Relaxed crystal structures

Al2SnTe4 (I4), relaxed in r2SCAN:
{"group": "I4", "cell": {"a": 8.278, "c": 6.794}, "sites": [["Sn", "2a", 0, 0, 0.04], ["Al", "4b", 0, 0.5, -0.0582], ["Te", "8c", 0.1667, 0.6788, 0.1912]]}

K2Al4SnTe8 (P4), relaxed in r2SCAN:
{"group": "P4", "cell": {"a": 8.432, "c": 6.858}, "sites": [["Sn", "1a", 0, 0, 0.09], ["K", "1b", 0.5, 0.5, 0.0246], ["K", "1b", 0.5, 0.5, 0.5273], ["Al", "2c", 0, 0.5, 0.0203], ["Al", "2c", 0, 0.5, 0.532], ["Te", "4d", 0.1581, 0.6779, 0.2737], ["Te", "4d", 0.8359, 0.6749, 0.7775]]}

K2Al4SnTe8 (C2), relaxed in r2SCAN:
{"group": "C2", "cell": {"a": 11.983, "b": 12.142, "c": 6.843, "beta": 90.16}, "sites": [["K", "2a", 0, 0, 0], ["K", "2b", 0, 0.9974, 0.5], ["Al", "4c", 0.2442, 0.2491, 0.0027], ["Al", "4c", 0.2479, 0.2414, 0.4977], ["Sn", "2a", 0, 0.5478, 0], ["Te", "4c", 0.0821, 0.2484, 0.747], ["Te", "4c", 0.0828, 0.7456, 0.2426], ["Te", "4c", 0.2378, 0.5779, 0.7582], ["Te", "4c", 0.245, 0.4107, 0.2559]]}

Rb2Al4SnTe8 (C2), relaxed in r2SCAN:
{"group": "C2", "cell": {"a": 12.16, "b": 12.384, "c": 6.869, "beta": 90.11}, "sites": [["Rb", "2a", 0, 0, 0], ["Rb", "2b", 0, 0.9969, 0.5], ["Al", "4c", 0.245, 0.2484, 0.0029], ["Al", "4c", 0.2489, 0.2406, 0.4973], ["Sn", "2a", 0, 0.5522, 0], ["Te", "4c", 0.0842, 0.743, 0.2421], ["Te", "4c", 0.0861, 0.2504, 0.7467], ["Te", "4c", 0.2344, 0.5805, 0.7585], ["Te", "4c", 0.2428, 0.4063, 0.256]]}

BaAl4SnTe8 (C2), relaxed in r2SCAN:
{"group": "C2", "cell": {"a": 11.994, "b": 12.136, "c": 6.718, "beta": 90.29}, "sites": [["Ba", "2b", 0, 0.9974, 0.5], ["Al", "4c", 0.2437, 0.2479, 0.0036], ["Al", "4c", 0.2476, 0.2415, 0.4987], ["Sn", "2a", 0, 0.5462, 0], ["Te", "4c", 0.0803, 0.2468, 0.7473], ["Te", "4c", 0.0826, 0.7466, 0.2413], ["Te", "4c", 0.2388, 0.5762, 0.7569], ["Te", "4c", 0.2449, 0.4118, 0.256]]}

BaAl4SnTe8 (C2), relaxed in PBE0:
{"group": "C2", "cell": {"a": 11.87, "b": 11.95, "c": 6.713, "beta": 89.91}, "sites": [["Ba", "2a", 0, 0, 0], ["Al", "4c", 0.2458, 0.2504, 0.0015], ["Al", "4c", 0.2486, 0.2429, 0.4988], ["Sn", "2a", 0, 0.536, 0], ["Te", "4c", 0.0797, 0.2524, 0.7488], ["Te", "4c", 0.0794, 0.7432, 0.2452], ["Te", "4c", 0.2393, 0.5762, 0.7578], ["Te", "4c", 0.246, 0.4155, 0.2552]]}

BaAl4GeTe8 (C2), relaxed in r2SCAN:
{"group": "C2", "cell": {"a": 11.886, "b": 12.295, "c": 6.7, "beta": 90.24}, "sites": [["Ba", "2a", 0, 0, 0], ["Al", "4c", 0.2439, 0.7497, 0.9954], ["Al", "4c", 0.2493, 0.7645, 0.5052], ["Ge", "2a", 0, 0.4203, 0], ["Te", "4c", 0.0782, 0.2508, 0.7562], ["Te", "4c", 0.0814, 0.7572, 0.2535], ["Te", "4c", 0.2298, 0.4241, 0.2345], ["Te", "4c", 0.2478, 0.592, 0.7363]]}

SrAl4SnTe8 (C2), relaxed in PBE0:
{"group": "C2", "cell": {"a": 11.659, "b": 11.724, "c": 6.715, "beta": 89.91}, "sites": [["Sr", "2a", 0, 0, 0], ["Al", "4c", 0.2455, 0.2503, 0.0011], ["Al", "4c", 0.2478, 0.2432, 0.4987], ["Sn", "2a", 0, 0.5325, 0], ["Te", "4c", 0.076, 0.2483, 0.75], ["Te", "4c", 0.0771, 0.7469, 0.2456], ["Te", "4c", 0.243, 0.5731, 0.758], ["Te", "4c", 0.2486, 0.419, 0.2538]]}

Ba3Al8SnTe16 (C2), relaxed in r2SCAN:
{"group": "I2", "cell": {"a": 12.111, "b": 12.185, "c": 13.463, "beta": 89.9}, "sites": [["Ba", "2a", 0, 0.0064, 0], ["Ba", "2b", 0, -0.0037, 0.5], ["Ba", "2b", 0, 0.5, 0.5], ["Sn", "2a", 0, 0.5508, 0], ["Al", "4c", 0.247, 0.2515, -0.0008], ["Al", "4c", 0.2482, 0.247, 0.2481], ["Al", "4c", 0.2486, 0.2513, 0.5015], ["Al", "4c", 0.2507, 0.2471, 0.7507], ["Te", "4c", 0.0828, 0.2531, 0.8731], ["Te", "4c", 0.0815, 0.7494, 0.1238], ["Te", "4c", 0.2376, 0.5817, 0.8782], ["Te", "4c", 0.247, 0.4151, 0.1267], ["Te", "4c", 0.0832, 0.2477, 0.3757], ["Te", "4c", 0.0827, 0.7493, 0.6245], ["Te", "4c", 0.2499, 0.582, 0.3761], ["Te", "4c", 0.2502, 0.4157, 0.6267]]}

Ba2Al6SnTe12 (C2), relaxed in r2SCAN:
{"group": "C2", "cell": {"a": 18.063, "b": 12.15, "c": 13.821, "beta": 77.32}, "sites": [["Ba", "2a", 0, -0.0028, 0], ["Ba", "2a", 0, 0.5, 0], ["Ba", "4c", 0.6694, 0.0066, 0.3326], ["Sn", "4c", 0.6727, 0.5498, 0.344], ["Al", "4c", 0.0828, 0.2495, 0.1697], ["Al", "4c", 0.748, 0.2593, 0.4942], ["Al", "4c", 0.4154, 0.2523, 0.8306], ["Al", "4c", 0.9169, 0.2426, 0.3309], ["Al", "4c", 0.5819, 0.2544, 0.6656], ["Al", "4c", 0.2514, 0.2479, 0.9997], ["Te", "4c", 0.1108, 0.2484, 0.9749], ["Te", "4c", 0.9446, 0.7509, 0.1398], ["Te", "4c", 0.166, 0.5821, 0.0838], ["Te", "4c", 0.9989, 0.4144, 0.2545], ["Te", "4c", 0.7791, 0.2572, 0.3013], ["Te", "4c", 0.6127, 0.7517, 0.4702], ["Te", "4c", 0.8281, 0.5882, 0.414], ["Te", "4c", 0.664, 0.4226, 0.5785], ["Te", "4c", 0.4438, 0.2531, 0.6364], ["Te", "4c", 0.2768, 0.7493, 0.8015], ["Te", "4c", 0.4934, 0.5791, 0.743], ["Te", "4c", 0.3309, 0.416, 0.9165]]}

Ba2Al6SnTe12 (P4/n), relaxed in r2SCAN:
{"group": "P4/n", "origin": 1, "cell": {"a": 8.541, "c": 20.271}, "sites": [["Sn", "2c", 0, 0.5, 0.0298], ["Ba", "2c", 0, 0.5, 0.3314], ["Ba", "2c", 0, 0.5, 0.6659], ["Al", "2a", 0, 0, 0], ["Al", "4f", 0, 0, 0.1655], ["Al", "4f", 0, 0, 0.3328], ["Al", "2b", 0, 0, 0.5], ["Te", "8g", 0.1575, 0.1806, 0.0822], ["Te", "8g", 0.1694, 0.8353, 0.2489], ["Te", "8g", 0.1658, 0.1683, 0.4167]]}

Ba2Al6SnTe12 (C2), relaxed in r2SCAN:
{"group": "C2", "cell": {"a": 36.131, "b": 12.102, "c": 6.735, "beta": 89.9}, "sites": [["Ba", "2a", 0, -0.0093, 0], ["Ba", "2a", 0, 0.5, 0], ["Ba", "4c", 0.3321, 0.0026, -0.0013], ["Sn", "4c", 0.3335, 0.5381, 0.0042], ["Al", "4c", 0.0831, 0.2464, 0.0046], ["Al", "4c", 0.4143, 0.2497, -0.0037], ["Al", "4c", 0.7495, 0.2504, 0.0014], ["Al", "4c", 0.0841, 0.24, 0.4992], ["Al", "4c", 0.414, 0.2489, 0.4986], ["Al", "4c", 0.7507, 0.2424, 0.4987], ["Te", "4c", 0.028, 0.2438, 0.7499], ["Te", "4c", 0.0292, 0.7467, 0.2541], ["Te", "4c", 0.0843, 0.5811, 0.7528], ["Te", "4c", 0.0838, 0.4113, 0.2577], ["Te", "4c", 0.3585, 0.2536, 0.7491], ["Te", "4c", 0.3598, 0.7445, 0.2442], ["Te", "4c", 0.4131, 0.5752, 0.7546], ["Te", "4c", 0.4138, 0.4161, 0.2471], ["Te", "4c", 0.6951, 0.2507, 0.748], ["Te", "4c", 0.6927, 0.7437, 0.2453], ["Te", "4c", 0.7452, 0.5773, 0.7582], ["Te", "4c", 0.7497, 0.4134, 0.2562]]}
